Relaxed surfaces of LiSi2N3 (Cc)

Miller indices refer to the conventional cell with roughly a = 5.2 Å, b = 9.0 Å, c = 5.2 Å, beta = 109.5°. A slab's termination, or an adsorbate's site, needn't be the most stable one. Unless it was free, the lattice is the bulk crystal's, which may come from another functional.

A (010) slab (6 Li, 18 N and 12 Si atoms), relaxed in r2SCAN:
36
Lattice="5.0687 0 0 1.6401 4.9219 0 0 0 26.3153" pbc="T T F"
Li 2.519 0.021 6.981
N 2.489 1.951 7.11
N 5.883 4.207 7.308
Si 1.016 2.588 7.417
N 4.959 1.744 8.377
Si 3.303 2.403 8.548
Si 1.633 4.894 8.601
N 3.269 4.209 8.787
N 2.574 1.739 9.922
Si 2.54 0.07 10.096
N 5.894 4.512 10.147
Li 5.869 2.463 10.248
Si 5.08 0.053 11.649
Li 3.332 2.451 11.596
N 3.358 4.497 11.588
N 5.093 1.712 11.891
N 5.81 4.192 12.946
Si 4.163 4.873 13.128
Si 0.809 2.412 13.187
N 2.456 1.731 13.369
N 3.379 4.173 14.424
N 5.072 2.036 14.727
Si 3.366 2.514 14.667
Li 6.686 4.912 14.719
Li 2.514 0.002 16.067
N 2.539 2.051 16.168
Si 5.894 2.531 16.219
N 5.928 4.2 16.393
N 4.983 1.748 17.529
Si 3.348 2.433 17.714
Si 6.657 4.864 17.767
N 3.244 4.205 17.938
Si 2.731 0.127 18.899
N 2.528 1.746 19.007
N 5.843 4.412 19.206
Li 5.873 2.482 19.334

A (110) slab (12 Li, 36 N and 24 Si atoms), relaxed in r2SCAN with the first 26 atoms held:
72
Lattice="5.0687 0 0 1.6401 10.3477 0 0 0 27.0484" pbc="T T F"
Li 4.223 2.215 11.359
Li 5.043 7.389 11.359
N 0.923 1.606 11.86
N 1.743 6.78 11.86
Li 1.689 3.444 12.024
Li 2.509 8.618 12.024
N 3.457 3.359 12.807
Si 4.24 4.833 12.811
N 4.277 8.533 12.807
Si 5.06 10.006 12.811
Si 0.909 1.011 13.427
Si 1.729 6.185 13.427
N 0.82 4.67 13.494
N 1.64 9.844 13.494
N 2.616 0.834 13.877
N 3.436 6.008 13.877
Si 3.444 2.373 14.164
Si 4.264 7.547 14.164
N 5.15 2.094 14.558
N 5.97 7.268 14.558
Si 0.886 3.63 14.958
Si 1.706 8.804 14.958
N 2.534 3.147 15.468
N 3.354 8.321 15.468
Li 3.403 5.047 15.689
Li 4.223 10.221 15.689
Li 6.594 9.966 6.911
N 1.54 3.242 7.521
Li 3.446 6.365 7.548
N 2.319 8.407 7.515
Li 2.661 1.424 7.585
N 4.466 0.9 8.27
Si 5.432 2.324 8.436
N 5.218 6.105 8.381
Si 6.217 7.446 8.471
Si 2.467 3.376 8.993
Si 3.285 8.529 8.982
N 5.045 8.711 9.108
N 4.238 3.486 9.17
N 1.816 1.808 9.402
N 2.621 6.992 9.399
Si 5.13 4.953 9.614
Si 5.942 10.143 9.614
N 2.516 9.68 10.133
N 1.708 4.504 10.152
Si 1.753 0.752 10.688
Si 2.579 5.925 10.691
N 3.41 0.307 11.132
N 4.227 5.479 11.146
N 5.165 4.396 16.231
Li 5.993 6.204 16.236
N 5.993 9.6 16.214
Li 5.162 1.08 16.273
N 1.844 1.021 17.122
N 2.662 6.174 17.109
Si 3.371 7.677 17.121
Si 2.57 2.523 17.154
Si 5.207 3.829 17.811
Si 5.989 9.038 17.779
N 4.212 2.365 17.926
N 5.01 7.558 17.893
N 1.832 3.708 18.227
N 2.622 8.843 18.231
Si 1.801 0.089 18.536
Si 2.654 5.237 18.533
N 4.366 4.96 18.906
N 5.146 10.111 18.912
Si 4.552 1.113 19.039
Si 5.4 6.291 18.958
N 1.782 6.179 19.71
N 0.898 0.804 19.77
Li 2.414 8.011 20.041

A (13-3) slab (14 Li, 42 N and 28 Si atoms), relaxed in r2SCAN with the first 36 atoms held:
84
Lattice="9.0151 0 0 3.0368 8.5324 0 0 0 23.2192" pbc="T T F"
N 7.002 1.628 9.982
Si 2.654 0.475 10.136
Si 5.749 0.522 10.116
Li 8.664 0.529 10.131
N 1.346 1.68 10.093
Si 5.781 4.765 10.132
N 4.41 5.886 10.134
N 10.03 5.92 10.09
Li 2.73 4.71 10.189
Si 8.698 4.715 10.154
N 7.258 5.555 10.213
N 4.206 1.368 10.285
N 5.56 7.997 11.458
Si 1.303 2.601 11.608
Si 4.22 2.551 11.63
N 8.947 3.723 11.61
N 5.551 3.757 11.566
Si 10.227 6.844 11.613
Si 4.307 6.89 11.592
Li 7.222 6.898 11.607
N 8.92 8.049 11.569
Li 7.267 2.547 11.665
N 2.779 3.392 11.689
N 2.764 7.737 11.761
N 10.097 5.833 12.934
N 1.073 1.593 13.042
N 4.441 5.886 13.045
Li 2.788 0.383 13.141
Si 5.839 0.438 13.084
Si 8.757 0.388 13.107
N 4.468 1.559 13.086
Li 2.744 4.734 13.083
Si 5.749 4.68 13.089
Si 8.844 4.727 13.068
N 7.316 1.228 13.166
N 7.301 5.574 13.237
N 6.976 5.769 6.74
Li 8.637 4.91 6.809
N 4.142 1.108 6.903
Li 8.605 0.55 7.14
N 1.254 1.556 7.219
N 6.962 1.708 7.181
N 10.259 5.93 7.219
Si 5.73 4.988 7.33
Si 2.627 0.672 7.352
Si 5.665 0.721 7.377
N 4.15 5.729 7.39
Si 2.587 5.022 7.509
N 2.526 3.662 8.422
Li 7.264 6.778 8.442
Li 4.164 2.676 8.518
Si 1.169 2.62 8.55
Si 7.162 2.626 8.617
N 5.787 3.809 8.644
Si 10.233 6.917 8.6
N 5.554 8.041 8.638
N 8.84 8.04 8.633
Si 4.157 6.93 8.697
N 11.715 7.737 8.719
N 8.698 3.532 8.781
N 5.625 3.688 14.438
Li 7.279 2.707 14.503
N 9.032 3.738 14.521
N 3.033 7.9 14.521
N 8.638 7.893 14.476
Si 1.247 2.464 14.607
Si 4.421 2.521 14.606
Si 4.396 6.752 14.612
Li 10.355 6.849 14.617
Si 7.288 6.711 14.654
N 2.805 3.3 14.794
N 5.855 7.584 14.765
Si 5.835 0.429 15.831
Si 8.75 0.431 15.852
Si 2.783 4.667 15.866
Si 8.966 4.816 15.896
N 4.036 5.703 15.893
N 0.955 1.518 15.966
N 4.632 1.529 15.974
N 7.65 5.766 16.037
Li 2.821 0.546 16.122
Li 5.825 4.817 16.122
N 7.291 0.449 16.571
N 10.398 5.043 16.625

A (11-2) slab (10 Li, 30 N and 20 Si atoms), relaxed in r2SCAN with the first 22 atoms held:
60
Lattice="5.2385 0 0 -0.894 9.0125 0 0 0 25.9765" pbc="T T F"
Si 2.83 1.624 10.93
N 2.115 7.268 10.973
N 1.187 2.162 11.351
Li 1.161 5.494 11.362
Li 0.203 0.403 11.732
N 4.387 5.862 11.84
N 3.507 0.691 12.136
Si 3.749 4.209 12.142
Si 2.022 8.175 12.494
N 2.171 4.363 12.663
Si 1.196 3.02 12.904
N 0.384 8.295 13.148
Si -0.633 6.825 13.335
N 4.784 3.456 13.378
Li 3.831 1.682 13.767
N 2.963 7.363 13.756
Li 1.979 5.603 14.137
N 1.818 2.05 14.245
Si 1.18 0.397 14.547
N 0.044 5.891 14.541
Si 4.692 4.363 14.899
N 4.841 0.551 15.068
N -0.023 4.595 7.039
N 3.095 2.297 7.085
Si 4.45 3.195 7.382
N 3.392 8.612 7.391
Li 0.906 0.31 7.714
Li 1.701 3.452 7.823
Si 2.869 7.188 7.979
Si 3.727 1.034 8.109
N 1.203 7.025 8.334
Si 0.189 5.499 8.472
N -0.062 2.064 8.56
N 3.804 6.112 8.904
N 2.672 0.663 9.445
N 0.83 4.477 9.661
Si 1.085 8.069 9.788
Si 0.193 2.972 10.074
N -0.461 8.191 10.333
Si 3.785 6.862 10.514
N 3.845 3.081 10.799
Si 2.952 8.221 15.259
N 3.052 4.47 15.594
Si 2.062 2.992 15.747
N 1.35 8.693 15.773
Li 0.366 6.997 16.111
N 0.428 3.587 16.158
Li 4.688 1.783 16.615
N 3.594 7.177 16.603
Si 3.035 5.546 17.04
N 2.632 2.108 17.064
Si 2.154 0.5 17.405
Si 0.297 4.651 17.497
N 1.494 5.723 17.733
Si 3.676 8.381 17.868
N 0.607 0.323 18.053
N 4.08 4.855 18.215
Li 3.226 3.111 18.589
N 2.25 8.746 18.556
Li 1.113 7.278 18.926
